Relaxed structures from a DFT study of the reaction O-H* + (O)2Hf(NMe2)2* → (O)3Hf(NMe2)* + HNMe2 (later ligand exchange; following O-H* + Hf(NMe2)4 → O-Hf(NMe2)3* + HNMe2 and then O-H* + O-Hf(NMe2)3* → (O)2Hf(NMe2)2* + HNMe2; the grafted Hf is bonded to four O of the surface) on hydroxylated monoclinic HfO2(-111), with 2.3 terminal OH and 2.3 bridging OH per nm²

They can include metastable forms and reference structures, such as a clean host or a free molecule. Learned potentials proposed many of the starting structures, and made any amorphous part.

A slab (C2H15Hf37NO78), relaxed in r2SCAN+rVV10 with the first 45 atoms held:
133
Lattice="11.8704 0 0 -4.9449 11.0328 0 0 0 27.5" pbc="T T F"
H 5.751 0.775 6.004
H 0.148 4.439 6
H 6.411 8.122 6.001
O 6.536 0.742 6.556
O 0.933 4.409 6.553
O 7.196 8.091 6.554
H 7.313 2.317 6.789
H 1.708 5.995 6.787
H -3.897 9.674 6.787
O 7.827 3.063 7.194
O 2.221 6.74 7.193
O -3.384 10.418 7.194
O 10.59 0.437 7.717
O 4.985 4.115 7.717
O -0.62 7.793 7.717
O 4.18 0.523 7.891
O -1.425 4.201 7.891
O 4.84 7.878 7.891
O 1.743 1.992 8.309
Hf 9.5 2.307 8.263
O 8.008 5.67 8.308
Hf 3.895 5.984 8.263
O 2.403 9.348 8.307
Hf -1.71 9.662 8.263
Hf 6.26 0.164 8.485
O 8.253 0.694 8.528
Hf 3.756 2.563 8.468
Hf 0.655 3.841 8.484
O 2.648 4.372 8.528
Hf -1.849 6.241 8.467
Hf 6.92 7.519 8.484
O -2.957 8.05 8.527
Hf 4.416 9.918 8.467
Hf 0.508 0.409 8.787
Hf 6.774 4.087 8.787
Hf 1.168 7.764 8.787
O 5.817 2.116 9.188
O 0.213 5.793 9.187
O 6.478 9.47 9.187
O -0.556 2.245 9.378
O 5.71 5.923 9.378
O 0.104 9.6 9.378
O 8.502 3.201 9.728
O 2.897 6.879 9.728
O -2.708 10.556 9.728
O 3.717 2.818 10.44
O -1.894 6.475 10.43
O 4.379 10.149 10.435
O 6.635 0.179 10.792
O 1.02 3.843 10.816
O 7.295 7.53 10.804
O 0.853 7.656 10.947
O 0.209 0.303 10.957
O 6.461 3.979 10.952
Hf 5.499 1.992 11.289
Hf -0.124 5.666 11.334
Hf 6.159 9.328 11.27
O 4.214 0.42 11.467
O -1.399 4.078 11.513
O 4.868 7.769 11.513
Hf 0.388 9.653 11.54
Hf -0.28 2.306 11.593
Hf 5.991 5.988 11.559
O 9.628 1.666 11.718
Hf 8.516 3.506 11.74
O 4.04 5.351 11.749
Hf 2.903 7.177 11.745
Hf -2.676 10.902 11.734
O -1.569 9.047 11.765
Hf 8.365 0.115 11.996
Hf 2.748 3.798 12.018
Hf -2.784 7.432 12.012
O 1.753 1.833 12.342
O 8.003 5.492 12.329
O 2.412 9.168 12.301
O 1.637 5.64 12.541
O -3.965 9.323 12.54
O 7.234 1.958 12.557
O 4.499 2.85 12.895
O -1.128 6.521 12.892
O 5.203 10.229 12.876
O -0.264 2.666 13.626
O 6.02 6.436 13.594
O 0.432 10.154 13.55
O 8.888 3.567 13.823
O -2.326 10.988 13.841
O 3.259 7.258 13.867
O 2.418 3.693 14.14
O -3.166 7.371 14.135
O 3.061 11.02 14.086
Hf 7.745 5.385 14.441
Hf 2.161 9.098 14.427
Hf 1.487 1.746 14.488
O 0.792 7.547 14.593
Hf -3.588 9.375 14.583
Hf 7.693 2.016 14.748
O 6.497 3.811 14.713
Hf 4.517 3.213 14.834
Hf 1.989 5.733 14.784
Hf 5.202 10.527 14.819
O 0.295 0.109 14.907
Hf -1.158 6.897 15.043
O 0.063 5.083 15.112
Hf 4.954 7.128 15.136
Hf -0.549 10.849 15.113
O 9.734 1.431 15.183
O 5.768 1.45 15.235
Hf -1.368 3.473 15.199
O 6.418 8.754 15.211
O 4.109 5.191 15.311
O 9.459 5.33 15.538
O 3.946 9.027 15.533
O -1.77 9.143 15.49
O 3.277 1.661 15.581
O 1.003 9.747 16.098
O 0.359 2.565 16.169
O 6.639 6.19 16.153
O 8.575 3.021 16.442
O 2.367 6.739 16.52
H 7.171 6.78 16.697
H 0.84 3.088 16.816
H 8.139 3.773 16.858
O -0.669 7.134 16.99
Hf 1.002 7.995 17.202
H 3.226 9.077 18.434
N 1.352 8.431 19.15
C 2.676 8.976 19.381
H 2.635 9.976 19.836
H 3.28 8.332 20.038
H -0.391 7.863 20.153
C 0.594 8.28 20.368
H 0.453 9.244 20.878
H 1.096 7.609 21.081

A slab (C2H15Hf37NO78), relaxed in r2SCAN+rVV10 with the first 45 atoms held:
133
Lattice="11.8704 0 0 -4.9449 11.0328 0 0 0 27.5" pbc="T T F"
H 5.751 0.775 6.004
H 0.148 4.439 6
H 6.411 8.122 6.001
O 6.536 0.742 6.556
O 0.933 4.409 6.553
O 7.196 8.091 6.554
H 7.313 2.317 6.789
H 1.708 5.995 6.787
H -3.897 9.674 6.787
O 7.827 3.063 7.194
O 2.221 6.74 7.193
O -3.384 10.418 7.194
O 10.59 0.437 7.717
O 4.985 4.115 7.717
O -0.62 7.793 7.717
O 4.18 0.523 7.891
O -1.425 4.201 7.891
O 4.84 7.878 7.891
O 1.743 1.992 8.309
Hf 9.5 2.307 8.263
O 8.008 5.67 8.308
Hf 3.895 5.984 8.263
O 2.403 9.348 8.307
Hf -1.71 9.662 8.263
Hf 6.26 0.164 8.485
O 8.253 0.694 8.528
Hf 3.756 2.563 8.468
Hf 0.655 3.841 8.484
O 2.648 4.372 8.528
Hf -1.849 6.241 8.467
Hf 6.92 7.519 8.484
O -2.957 8.05 8.527
Hf 4.416 9.918 8.467
Hf 0.508 0.409 8.787
Hf 6.774 4.087 8.787
Hf 1.168 7.764 8.787
O 5.817 2.116 9.188
O 0.213 5.793 9.187
O 6.478 9.47 9.187
O -0.556 2.245 9.378
O 5.71 5.923 9.378
O 0.104 9.6 9.378
O 8.502 3.201 9.728
O 2.897 6.879 9.728
O -2.708 10.556 9.728
O 3.717 2.819 10.44
O -1.896 6.474 10.43
O 4.379 10.148 10.436
O 6.634 0.178 10.792
O 1.019 3.84 10.813
O 7.295 7.531 10.803
O 0.854 7.657 10.946
O 0.208 0.302 10.958
O 6.462 3.978 10.951
Hf 5.497 1.993 11.289
Hf -0.123 5.667 11.334
Hf 6.159 9.326 11.272
O 4.213 0.421 11.469
O -1.398 4.078 11.519
O 4.868 7.768 11.519
Hf 0.386 9.653 11.537
Hf -0.279 2.306 11.593
Hf 5.995 5.987 11.552
O 9.628 1.664 11.714
Hf 8.517 3.504 11.739
Hf 2.903 7.169 11.748
Hf -2.678 10.903 11.733
O 4.043 5.35 11.751
O -1.571 9.05 11.758
Hf 8.366 0.115 11.994
Hf 2.746 3.799 12.02
Hf -2.78 7.432 12.015
O 1.752 1.835 12.342
O 8.008 5.49 12.326
O 2.412 9.164 12.301
O 1.636 5.636 12.533
O -3.965 9.321 12.54
O 7.234 1.956 12.556
O 4.498 2.852 12.897
O -1.116 6.539 12.888
O 5.2 10.226 12.881
O -0.267 2.655 13.627
O 6.03 6.438 13.585
O 0.423 10.142 13.552
O 8.887 3.562 13.823
O -2.33 10.991 13.837
O 3.246 7.248 13.883
O 2.418 3.692 14.146
O -3.163 7.37 14.14
O 3.058 11.019 14.086
Hf 7.75 5.379 14.438
Hf 2.159 9.104 14.416
Hf 1.482 1.744 14.488
O 0.81 7.548 14.646
Hf -3.589 9.376 14.586
Hf 7.688 2.013 14.75
O 6.496 3.81 14.709
Hf 4.515 3.215 14.836
Hf 1.985 5.72 14.811
Hf 5.194 10.521 14.826
O 0.289 0.105 14.91
O 0.042 5.073 15.085
Hf -1.16 6.881 15.058
Hf 4.974 7.126 15.12
Hf -0.56 10.849 15.113
O 9.73 1.424 15.184
O 5.765 1.451 15.237
Hf -1.372 3.465 15.2
O 6.414 8.753 15.209
O 4.118 5.199 15.315
O 9.45 5.319 15.546
O 3.93 9.009 15.538
O -1.781 9.163 15.502
O 3.274 1.66 15.582
O 6.644 6.187 16.147
O 0.998 9.75 16.107
O 0.357 2.565 16.17
O 8.567 3.011 16.444
O 2.26 6.584 16.608
H 7.177 6.765 16.702
H 0.839 3.083 16.822
H 8.134 3.764 16.86
O -0.689 7.133 16.979
Hf 1.007 7.991 17.18
H 1.206 10.518 19.011
N 1.341 8.428 19.139
H 1.534 6.388 19.604
C 1.33 9.733 19.762
C 1.517 7.362 20.103
H 2.27 9.934 20.297
H 0.513 9.832 20.493
H 2.464 7.464 20.653
H 0.704 7.34 20.845

A slab (C2H15Hf37NO78), relaxed in r2SCAN+rVV10 with the first 45 atoms held:
133
Lattice="11.8704 0 0 -4.9449 11.0328 0 0 0 27.5" pbc="T T F"
H 5.751 0.775 6.004
H 0.148 4.439 6
H 6.411 8.122 6.001
O 6.536 0.742 6.556
O 0.933 4.409 6.553
O 7.196 8.091 6.554
H 7.313 2.317 6.789
H 1.708 5.995 6.787
H -3.897 9.674 6.787
O 7.827 3.063 7.194
O 2.221 6.74 7.193
O -3.384 10.418 7.194
O 10.59 0.437 7.717
O 4.985 4.115 7.717
O -0.62 7.793 7.717
O 4.18 0.523 7.891
O -1.425 4.201 7.891
O 4.84 7.878 7.891
O 1.743 1.992 8.309
Hf 9.5 2.307 8.263
O 8.008 5.67 8.308
Hf 3.895 5.984 8.263
O 2.403 9.348 8.307
Hf -1.71 9.662 8.263
Hf 6.26 0.164 8.485
O 8.253 0.694 8.528
Hf 3.756 2.563 8.468
Hf 0.655 3.841 8.484
O 2.648 4.372 8.528
Hf -1.849 6.241 8.467
Hf 6.92 7.519 8.484
O -2.957 8.05 8.527
Hf 4.416 9.918 8.467
Hf 0.508 0.409 8.787
Hf 6.774 4.087 8.787
Hf 1.168 7.764 8.787
O 5.817 2.116 9.188
O 0.213 5.793 9.187
O 6.478 9.47 9.187
O -0.556 2.245 9.378
O 5.71 5.923 9.378
O 0.104 9.6 9.378
O 8.502 3.201 9.728
O 2.897 6.879 9.728
O -2.708 10.556 9.728
O 3.717 2.817 10.44
O -1.894 6.475 10.43
O 4.379 10.149 10.435
O 6.635 0.179 10.792
O 1.02 3.843 10.816
O 7.295 7.53 10.804
O 0.853 7.656 10.947
O 0.209 0.303 10.957
O 6.461 3.979 10.952
Hf 5.499 1.992 11.289
Hf -0.124 5.666 11.333
Hf 6.159 9.328 11.27
O 4.214 0.42 11.468
O -1.399 4.078 11.512
O 4.868 7.769 11.512
Hf 0.388 9.653 11.54
Hf -0.28 2.306 11.593
Hf 5.991 5.988 11.559
O 9.628 1.666 11.718
Hf 8.516 3.506 11.74
O 4.039 5.351 11.75
Hf 2.903 7.178 11.745
Hf -2.676 10.902 11.734
O -1.568 9.047 11.766
Hf 8.365 0.115 11.996
Hf 2.748 3.797 12.018
Hf -2.784 7.431 12.012
O 1.752 1.833 12.342
O 8.002 5.492 12.329
O 2.412 9.168 12.301
O 1.637 5.639 12.541
O -3.965 9.323 12.54
O 7.234 1.958 12.558
O 4.499 2.85 12.895
O -1.129 6.518 12.891
O 5.203 10.229 12.876
O -0.263 2.668 13.626
O 6.019 6.436 13.595
O 0.432 10.155 13.551
O 8.887 3.568 13.824
O -2.325 10.989 13.841
O 3.26 7.259 13.865
O 2.418 3.694 14.139
O -3.165 7.372 14.136
O 3.061 11.021 14.086
Hf 7.745 5.385 14.441
Hf 2.161 9.097 14.429
Hf 1.486 1.747 14.487
O 0.791 7.546 14.584
Hf -3.588 9.376 14.583
Hf 7.693 2.016 14.748
O 6.497 3.811 14.714
Hf 4.517 3.213 14.834
Hf 1.99 5.734 14.781
Hf 5.202 10.528 14.819
O 0.295 0.109 14.907
Hf -1.156 6.898 15.043
O 0.065 5.084 15.115
Hf 4.953 7.129 15.138
Hf -0.549 10.849 15.112
O 9.734 1.432 15.183
O 5.768 1.451 15.236
Hf -1.368 3.473 15.199
O 6.419 8.755 15.213
O 4.106 5.191 15.312
O 9.46 5.331 15.538
O 3.947 9.028 15.532
O -1.77 9.144 15.49
O 3.276 1.662 15.581
O 1.004 9.746 16.098
O 0.358 2.564 16.17
O 6.638 6.19 16.154
O 8.575 3.021 16.443
O 2.375 6.753 16.512
H 7.169 6.781 16.697
H 0.841 3.091 16.813
H 8.139 3.773 16.857
O -0.664 7.137 16.988
Hf 1.006 7.996 17.206
H 3.256 9.042 18.503
N 1.349 8.429 19.157
C 2.675 8.948 19.431
H 2.639 9.948 19.889
H -0.436 7.888 20.101
H 3.245 8.291 20.104
C 0.549 8.289 20.351
H 0.405 9.253 20.859
H 1.017 7.607 21.076

A slab (C2H15Hf37NO78), relaxed in r2SCAN+rVV10 with the first 45 atoms held:
133
Lattice="11.8704 0 0 -4.9449 11.0328 0 0 0 27.5" pbc="T T F"
H 5.751 0.775 6.004
H 0.148 4.439 6
H 6.411 8.122 6.001
O 6.536 0.742 6.556
O 0.933 4.409 6.553
O 7.196 8.091 6.554
H 7.313 2.317 6.789
H 1.708 5.995 6.787
H -3.897 9.674 6.787
O 7.827 3.063 7.194
O 2.221 6.74 7.193
O -3.384 10.418 7.194
O 10.59 0.437 7.717
O 4.985 4.115 7.717
O -0.62 7.793 7.717
O 4.18 0.523 7.891
O -1.425 4.201 7.891
O 4.84 7.878 7.891
O 1.743 1.992 8.309
Hf 9.5 2.307 8.263
O 8.008 5.67 8.308
Hf 3.895 5.984 8.263
O 2.403 9.348 8.307
Hf -1.71 9.662 8.263
Hf 6.26 0.164 8.485
O 8.253 0.694 8.528
Hf 3.756 2.563 8.468
Hf 0.655 3.841 8.484
O 2.648 4.372 8.528
Hf -1.849 6.241 8.467
Hf 6.92 7.519 8.484
O -2.957 8.05 8.527
Hf 4.416 9.918 8.467
Hf 0.508 0.409 8.787
Hf 6.774 4.087 8.787
Hf 1.168 7.764 8.787
O 5.817 2.116 9.188
O 0.213 5.793 9.187
O 6.478 9.47 9.187
O -0.556 2.245 9.378
O 5.71 5.923 9.378
O 0.104 9.6 9.378
O 8.502 3.201 9.728
O 2.897 6.879 9.728
O -2.708 10.556 9.728
O 3.707 2.817 10.448
O -1.9 6.453 10.427
O 4.391 10.149 10.427
O 6.625 0.186 10.792
O 1.023 3.839 10.818
O 7.29 7.525 10.798
O 6.45 3.972 10.942
O 0.219 0.308 10.96
O 0.849 7.647 10.957
Hf 5.487 1.999 11.295
Hf -0.109 5.659 11.327
Hf 6.157 9.324 11.265
O 4.215 0.422 11.49
O -1.392 4.077 11.541
Hf 5.986 5.976 11.536
O 4.867 7.765 11.537
Hf -0.272 2.304 11.6
Hf 0.383 9.658 11.575
O 9.634 1.666 11.698
Hf 8.518 3.496 11.732
O 4.03 5.344 11.737
Hf 2.895 7.149 11.747
O -1.581 9.046 11.743
Hf -2.666 10.91 11.744
Hf 8.37 0.124 11.962
Hf -2.789 7.429 11.983
Hf 2.738 3.802 12.051
O 2.454 9.159 12.239
O 7.995 5.471 12.305
O 1.758 1.842 12.363
O 7.228 1.961 12.549
O -3.958 9.323 12.526
O 1.618 5.632 12.563
O 4.489 2.867 12.916
O -1.11 6.551 12.876
O 5.231 10.242 12.863
O -0.271 2.623 13.642
O 5.989 6.383 13.573
O 0.439 10.076 13.571
O 8.871 3.533 13.82
O 3.187 7.215 13.917
O -2.328 11.003 13.877
O 3.096 11.025 14.037
O -3.236 7.311 14.085
O 2.417 3.705 14.192
Hf 2.228 9.135 14.349
Hf 7.717 5.343 14.413
Hf 1.499 1.73 14.512
Hf -3.559 9.354 14.539
Hf 7.68 1.992 14.744
O 6.471 3.794 14.731
O 0.761 7.591 14.826
Hf 5.243 10.518 14.808
O 0.32 0.081 14.945
Hf 4.494 3.211 14.865
Hf 1.971 5.734 14.931
Hf -1.262 6.833 14.971
O 0.025 5.061 15.083
Hf 4.996 7.125 15.109
O 5.755 1.449 15.228
O 9.731 1.404 15.201
Hf -1.379 3.435 15.203
O 6.459 8.724 15.183
O -1.685 8.985 15.24
Hf -0.528 10.828 15.28
O 4.068 5.224 15.417
O 9.406 5.278 15.527
O 4.008 8.997 15.48
O 3.275 1.665 15.632
O 1.307 9.844 15.98
O 6.641 6.18 16.14
O 0.347 2.55 16.188
O 8.545 2.98 16.448
H 7.195 6.777 16.654
H 8.105 3.742 16.84
O 2.087 6.668 16.757
H 0.82 3.047 16.861
O -0.88 7.105 16.947
Hf 0.716 8.105 16.887
N -0.625 10.132 17.49
H -2.454 9.104 17.573
H 6.016 0.292 17.908
H -2.593 10.859 17.907
C -1.968 9.96 18.043
C 5.01 0.121 18.294
H 4.473 1.082 18.283
H -1.933 9.763 19.123
H 0.142 10.85 19.348
